Relaxed crystal structures

Be2Ga2O5 (C2/c), relaxed in r2SCAN:
{"group": "C2/c", "cell": {"a": 9.498, "b": 4.961, "c": 7.136, "beta": 111.8}, "sites": [["Ga", "8f", 0.8074, 0.028, 0.6331], ["Be", "8f", 0.965, 0.317, 0.0405], ["O", "4e", 0, 0.1628, 0.25], ["O", "8f", 0.8957, 0.6455, 0.0316], ["O", "8f", 0.8155, 0.1801, 0.8798]]}

Be2Ga2O5 (C2221), relaxed in r2SCAN:
{"group": "C222_1", "cell": {"a": 13.674, "b": 5.005, "c": 4.566}, "sites": [["Ga", "4a", 0.2833, 0, 0], ["Ga", "4a", 0.907, 0, 0], ["Be", "8c", 0.0953, 0.3266, 0.106], ["O", "4b", 0, 0.1751, 0.25], ["O", "8c", 0.1071, 0.6419, 0.237], ["O", "8c", 0.1881, 0.1763, 0.2562]]}

Mg2Ga2O5 (Cm), relaxed in r2SCAN:
{"group": "Cm", "cell": {"a": 21.187, "b": 2.94, "c": 5.908, "beta": 98.04}, "sites": [["Ga", "2a", 0, 0, 0], ["Ga", "2a", 0.0012, 0, 0.5028], ["Ga", "2a", 0.1442, 0, 0.3219], ["Ga", "2a", 0.3561, 0, 0.9292], ["Mg", "2a", 0.144, 0, 0.8229], ["Mg", "2a", 0.3576, 0, 0.4293], ["Mg", "2a", 0.7505, 0, 0.1264], ["Mg", "2a", 0.7505, 0, 0.6253], ["O", "2a", 0.0528, 0, 0.275], ["O", "2a", 0.051, 0, 0.7791], ["O", "2a", 0.6536, 0, 0.094], ["O", "2a", 0.6532, 0, 0.5602], ["O", "2a", 0.2513, 0, 0.3764], ["O", "2a", 0.2498, 0, 0.8753], ["O", "2a", 0.8477, 0, 0.6915], ["O", "2a", 0.8473, 0, 0.1575], ["O", "2a", 0.4506, 0, 0.4716], ["O", "2a", 0.4476, 0, 0.9773]]}

Mg2In2O5 (Cmcm), relaxed in r2SCAN:
{"group": "Cmcm", "cell": {"a": 3.02, "b": 10.125, "c": 12.976}, "sites": [["In", "4a", 0, 0, 0], ["In", "4c", 0, 0.5113, 0.25], ["Mg", "8f", 0, 0.2603, 0.1123], ["O", "4c", 0, 0.16, 0.25], ["O", "8f", 0, 0.3565, 0.545], ["O", "8f", 0, 0.0965, 0.647]]}

Be2Al2O5 (C2/c), relaxed in r2SCAN:
{"group": "C2/c", "cell": {"a": 9.284, "b": 4.817, "c": 6.9, "beta": 111.79}, "sites": [["Al", "8f", 0.8059, 0.0243, 0.6279], ["Be", "8f", 0.9647, 0.3133, 0.0377], ["O", "4e", 0, 0.1477, 0.25], ["O", "8f", 0.8918, 0.65, 0.0324], ["O", "8f", 0.8102, 0.1787, 0.8739]]}
